Relaxed structures from a DFT study of the reaction O-AlMe2* + NH2 → O-AlMe(CH2)* + NH3 (hydrogen abstraction by a radical; following O-H* + AlMe3 → O-AlMe2* + CH4; the grafted Al is bonded to one O and one OH of the surface) on α-cristobalite SiO2(101) with 4.9 single silanols per nm²

They can include metastable forms, forms that only their symmetry keeps from distorting, and reference structures, such as a clean host or a free molecule. Many lattices were held, and may come from another functional. Learned potentials proposed many of the starting structures, and made any amorphous part.

A slab (1 Al, 2 C, 20 H, 64 O and 32 Si atoms, net moment 1 μB), relaxed in r2SCAN+rVV10 with the first 40 atoms held:
119
Lattice="12.8567 0 0 -2.0524 12.6918 0 0 0 25" pbc="T T F"
H 7.08 2.814 6
H 3.353 5.987 6
H -0.375 9.16 6
H 8.755 12.333 6
H 1.73 0.184 6.474
H 10.859 3.357 6.474
H 7.132 6.53 6.474
H 3.405 9.703 6.474
O 5.86 1.102 7.332
O 2.133 4.275 7.332
O 11.262 7.448 7.332
O 7.535 10.621 7.332
Si 6.589 2.542 7.355
Si 2.862 5.715 7.355
Si -0.866 8.888 7.355
Si 8.264 12.061 7.355
Si 2.254 0.295 7.843
O 9.267 0.518 7.774
Si 11.383 3.467 7.843
O 5.539 3.691 7.774
Si 7.656 6.64 7.843
O 1.812 6.864 7.774
Si 3.929 9.813 7.843
O 10.941 10.037 7.774
O 0 2.816 7.898
O 9.129 5.989 7.898
O 5.402 9.162 7.898
O 1.675 12.335 7.898
Si 5.232 0.017 8.345
O 2.383 1.84 8.29
Si 1.505 3.19 8.345
O 11.512 5.013 8.29
Si 10.634 6.363 8.345
O 7.785 8.186 8.29
Si 6.907 9.536 8.345
O 4.058 11.358 8.29
O 7.806 2.577 8.414
O 4.078 5.75 8.414
O 0.351 8.923 8.414
O 9.481 12.096 8.414
Si 1.645 8.063 8.847
Si 9.106 1.719 8.857
O 10.408 2.674 8.868
Si 5.378 4.896 8.858
O 6.683 5.847 8.866
O 2.955 9.013 8.868
Si 10.784 11.238 8.854
O -0.775 12.198 8.863
O 5.237 0.667 9.824
O 1.531 3.835 9.82
O 10.646 7.002 9.825
O 6.963 10.152 9.834
O 1.394 7.463 10.323
O 8.913 1.15 10.364
O 5.18 4.369 10.375
O 10.613 10.661 10.35
O 0.052 2.169 11.214
O 9.208 5.326 11.245
O 5.491 8.484 11.243
O 1.745 11.67 11.218
Si 4.554 0.403 11.261
Si 0.844 3.583 11.252
Si 9.983 6.753 11.27
Si 6.307 9.882 11.275
O 3.559 1.612 11.639
O -0.177 4.789 11.579
O 8.961 7.956 11.614
O 5.271 11.095 11.574
Si 1.894 7.671 11.845
Si 9.39 1.352 11.903
Si 5.635 4.555 11.921
Si 11.095 10.88 11.886
O 3.365 7.017 12.01
O -0.298 10.265 12.15
O 10.863 0.758 12.155
O 7.112 3.953 12.15
O 2.055 9.228 12.211
O -1.657 12.453 12.246
O 9.461 2.91 12.309
Si 4.871 7.478 12.349
O 5.756 0.42 12.364
Si 12.419 1.133 12.37
O 1.996 3.598 12.386
Si 8.662 4.312 12.394
O 5.725 6.108 12.383
O 11.146 6.773 12.392
O 7.429 9.898 12.434
Si 1.261 10.635 12.395
Si -0.4 5.896 12.744
Si 5.017 12.246 12.663
O 8.343 0.519 12.842
Si 3.315 2.747 12.777
O 4.595 3.736 12.849
O 0.876 6.89 12.834
Si 8.793 9.073 12.786
O 10.018 10.123 12.819
O 4.977 8.337 13.742
O -0.196 1.834 13.823
O 8.866 5.016 13.849
O 1.625 11.285 13.797
H 4.975 10.511 14.121
O 4.606 11.415 14.072
H 0.707 1.769 14.171
O 2.935 2.094 14.21
H 9.775 5.045 14.183
O -0.743 5.156 14.152
O 8.682 8.377 14.238
H -0.406 4.26 14.277
H 8.492 7.433 14.271
H 4.571 7.989 14.543
H 3.557 1.479 14.646
Al 2.861 11.419 15.02
H 2.719 8.9 15.51
H 5.731 1.238 15.699
C 4.945 0.494 15.848
C 3.05 9.78 16.078
H 4.066 9.59 16.447
H 4.294 0.802 16.67
H 2.412 9.818 16.969

A slab (1 Al, 2 C, 20 H, 64 O and 32 Si atoms, net moment 1 μB), relaxed in r2SCAN+rVV10 with the first 40 atoms held:
119
Lattice="12.8567 0 0 -2.0524 12.6918 0 0 0 25" pbc="T T F"
H 7.08 2.814 6
H 3.353 5.987 6
H -0.375 9.16 6
H 8.755 12.333 6
H 1.73 0.184 6.474
H 10.859 3.357 6.474
H 7.132 6.53 6.474
H 3.405 9.703 6.474
O 5.86 1.102 7.332
O 2.133 4.275 7.332
O 11.262 7.448 7.332
O 7.535 10.621 7.332
Si 6.589 2.542 7.355
Si 2.862 5.715 7.355
Si -0.866 8.888 7.355
Si 8.264 12.061 7.355
Si 2.254 0.294 7.843
O 9.266 0.518 7.774
Si 11.383 3.467 7.843
O 5.539 3.691 7.774
Si 7.656 6.64 7.843
O 1.812 6.864 7.774
Si 3.929 9.813 7.843
O 10.942 10.037 7.774
O 0 2.816 7.898
O 9.129 5.989 7.898
O 5.402 9.162 7.898
O 1.675 12.335 7.898
Si 5.232 0.017 8.345
O 2.383 1.84 8.29
Si 1.505 3.19 8.345
O 11.512 5.013 8.29
Si 10.634 6.363 8.345
O 7.785 8.186 8.29
Si 6.907 9.536 8.345
O 4.058 11.358 8.29
O 7.806 2.577 8.414
O 4.078 5.75 8.414
O 0.351 8.923 8.414
O 9.48 12.096 8.414
Si 1.645 8.064 8.848
Si 9.106 1.719 8.857
O 10.408 2.673 8.868
Si 5.378 4.896 8.858
O 6.683 5.848 8.866
O 2.955 9.013 8.868
Si 10.784 11.238 8.855
O -0.775 12.199 8.863
O 5.237 0.666 9.824
O 1.531 3.835 9.82
O 10.648 7.003 9.824
O 6.962 10.153 9.834
O 1.393 7.464 10.324
O 8.911 1.151 10.365
O 5.182 4.37 10.376
O 10.614 10.661 10.351
O 0.053 2.169 11.214
O 9.208 5.327 11.242
O 5.489 8.487 11.242
O 1.745 11.671 11.221
Si 4.553 0.404 11.261
Si 0.844 3.583 11.252
Si 9.983 6.755 11.268
Si 6.307 9.885 11.276
O 3.559 1.615 11.636
O -0.177 4.789 11.579
O 8.961 7.957 11.611
O 5.272 11.099 11.576
Si 1.893 7.671 11.846
Si 9.39 1.353 11.903
Si 5.637 4.557 11.921
Si 11.094 10.88 11.887
O 3.365 7.018 12.009
O 10.863 0.758 12.154
O 7.114 3.957 12.153
O 2.055 9.228 12.213
O -0.298 10.266 12.153
O -1.658 12.453 12.247
O 9.462 2.912 12.309
Si 4.87 7.48 12.348
O 5.755 0.423 12.364
Si 12.418 1.133 12.37
O 1.995 3.599 12.386
Si 8.664 4.315 12.393
O 5.726 6.111 12.381
O 11.146 6.774 12.39
O 7.429 9.899 12.434
Si 1.261 10.636 12.399
Si -0.401 5.897 12.743
Si 5.017 12.25 12.665
O 8.343 0.523 12.844
Si 3.316 2.749 12.775
O 4.595 3.739 12.848
O 0.876 6.889 12.834
Si 8.791 9.072 12.785
O 10.016 10.123 12.819
O 4.974 8.338 13.741
O -0.198 1.835 13.823
O 8.876 5.021 13.847
O 1.625 11.284 13.802
H 4.974 10.515 14.122
O 4.606 11.42 14.074
H 0.702 1.765 14.175
O 2.94 2.094 14.208
H 9.785 5.042 14.179
O -0.747 5.156 14.151
O 8.674 8.372 14.235
H -0.404 4.263 14.279
H 8.519 7.421 14.263
H 4.576 7.983 14.543
H 3.57 1.487 14.646
Al 2.863 11.425 15.021
H 2.724 8.914 15.505
H 5.738 1.234 15.726
C 4.937 0.501 15.847
C 3.067 9.786 16.077
H 4.089 9.593 16.425
H 4.256 0.823 16.639
H 2.445 9.817 16.979
